Relaxed structures: Sc6O

Hydrostatic pressure was applied to Sc6O. The atoms and the lattice relaxed at each pressure.

Sc6O (P-31m), relaxed in LDA (VASP):
{"group": "P-31m", "cell": {"a": 5.564, "c": 5.051}, "sites": [["O", "1a", 0, 0, 0], ["Sc", "6k", 0, 0.3238, 0.2461]]}

Sc6O (P-31m), relaxed in SCAN+rVV10 (VASP):
{"group": "P-31m", "cell": {"a": 5.686, "c": 5.205}, "sites": [["O", "1a", 0, 0, 0], ["Sc", "6k", 0, 0.3238, 0.2472]]}

Sc6O (P-31m), at 0.5 GPa, relaxed in r2SCAN (our DFT code):
{"group": "P-31m", "cell": {"a": 5.69, "c": 5.204}, "sites": [["O", "1a", 0, 0, 0], ["Sc", "6k", 0, 0.3224, 0.2462]]}

Sc6O (P-31m), at 0.5 GPa, relaxed in PBEsol (our DFT code):
{"group": "P-31m", "cell": {"a": 5.619, "c": 5.12}, "sites": [["O", "1a", 0, 0, 0], ["Sc", "6k", 0, 0.3236, 0.2462]]}

Sc6O (P-31m), at 0.5 GPa, relaxed in SCAN+rVV10 (VASP):
{"group": "P-31m", "cell": {"a": 5.674, "c": 5.186}, "sites": [["O", "1a", 0, 0, 0], ["Sc", "6k", 0, 0.3242, 0.2477]]}

Sc6O (P-31m), at 0.5 GPa, relaxed in HSE06 (our DFT code):
{"group": "P-31m", "cell": {"a": 5.696, "c": 5.227}, "sites": [["O", "1a", 0, 0, 0], ["Sc", "6k", 0, 0.3224, 0.246]]}

Sc6O (P-31m), at 0.5 GPa, relaxed in optB88-vdW (SIESTA):
{"group": "P-31m", "cell": {"a": 5.655, "c": 5.151}, "sites": [["O", "1a", 0, 0, 0], ["Sc", "6k", 0, 0.3248, 0.2479]]}

Sc6O (P-31m), at 1 GPa, relaxed in r2SCAN (our DFT code):
{"group": "P-31m", "cell": {"a": 5.678, "c": 5.191}, "sites": [["O", "1a", 0, 0, 0], ["Sc", "6k", 0, 0.3226, 0.2464]]}

Sc6O (P-31m), at 1 GPa, relaxed in PBEsol (our DFT code):
{"group": "P-31m", "cell": {"a": 5.607, "c": 5.108}, "sites": [["O", "1a", 0, 0, 0], ["Sc", "6k", 0, 0.3238, 0.2464]]}

Sc6O (P-31m), at 1 GPa, relaxed in SCAN+rVV10 (VASP):
{"group": "P-31m", "cell": {"a": 5.662, "c": 5.174}, "sites": [["O", "1a", 0, 0, 0], ["Sc", "6k", 0, 0.3246, 0.2479]]}

Sc6O (P-31m), at 1 GPa, relaxed in HSE06 (our DFT code):
{"group": "P-31m", "cell": {"a": 5.683, "c": 5.215}, "sites": [["O", "1a", 0, 0, 0], ["Sc", "6k", 0, 0.3226, 0.2461]]}

Sc6O (P-31m), at 1 GPa, relaxed in optB88-vdW (SIESTA):
{"group": "P-31m", "cell": {"a": 5.643, "c": 5.138}, "sites": [["O", "1a", 0, 0, 0], ["Sc", "6k", 0, 0.325, 0.2481]]}

Sc6O (P-31m), at 1.5 GPa, relaxed in r2SCAN (our DFT code):
{"group": "P-31m", "cell": {"a": 5.666, "c": 5.18}, "sites": [["O", "1a", 0, 0, 0], ["Sc", "6k", 0, 0.3229, 0.2465]]}

Sc6O (P-31m), at 1.5 GPa, relaxed in PBEsol (our DFT code):
{"group": "P-31m", "cell": {"a": 5.596, "c": 5.096}, "sites": [["O", "1a", 0, 0, 0], ["Sc", "6k", 0, 0.324, 0.2465]]}

Sc6O (P-31m), at 1.5 GPa, relaxed in SCAN+rVV10 (VASP):
{"group": "P-31m", "cell": {"a": 5.65, "c": 5.165}, "sites": [["O", "1a", 0, 0, 0], ["Sc", "6k", 0, 0.3249, 0.2478]]}

Sc6O (P-31m), at 1.5 GPa, relaxed in HSE06 (our DFT code):
{"group": "P-31m", "cell": {"a": 5.671, "c": 5.203}, "sites": [["O", "1a", 0, 0, 0], ["Sc", "6k", 0, 0.3229, 0.2462]]}

Sc6O (P-31m), at 1.5 GPa, relaxed in optB88-vdW (SIESTA):
{"group": "P-31m", "cell": {"a": 5.631, "c": 5.126}, "sites": [["O", "1a", 0, 0, 0], ["Sc", "6k", 0, 0.3252, 0.2482]]}

Sc6O (P-31m), at 2 GPa, relaxed in r2SCAN (our DFT code):
{"group": "P-31m", "cell": {"a": 5.654, "c": 5.168}, "sites": [["O", "1a", 0, 0, 0], ["Sc", "6k", 0, 0.3231, 0.2466]]}

Sc6O (P-31m), at 2 GPa, relaxed in PBEsol (our DFT code):
{"group": "P-31m", "cell": {"a": 5.584, "c": 5.084}, "sites": [["O", "1a", 0, 0, 0], ["Sc", "6k", 0, 0.3243, 0.2466]]}

Sc6O (P-31m), at 2 GPa, relaxed in LDA (VASP):
{"group": "P-31m", "cell": {"a": 5.519, "c": 5.007}, "sites": [["O", "1a", 0, 0, 0], ["Sc", "6k", 0, 0.3248, 0.2467]]}

Sc6O (P-31m), at 2 GPa, relaxed in SCAN+rVV10 (VASP):
{"group": "P-31m", "cell": {"a": 5.638, "c": 5.155}, "sites": [["O", "1a", 0, 0, 0], ["Sc", "6k", 0, 0.3252, 0.248]]}

Sc6O (P-31m), at 2 GPa, relaxed in HSE06 (our DFT code):
{"group": "P-31m", "cell": {"a": 5.659, "c": 5.191}, "sites": [["O", "1a", 0, 0, 0], ["Sc", "6k", 0, 0.3231, 0.2464]]}

Sc6O (P-31m), at 2 GPa, relaxed in optB88-vdW (SIESTA):
{"group": "P-31m", "cell": {"a": 5.62, "c": 5.114}, "sites": [["O", "1a", 0, 0, 0], ["Sc", "6k", 0, 0.3254, 0.2484]]}
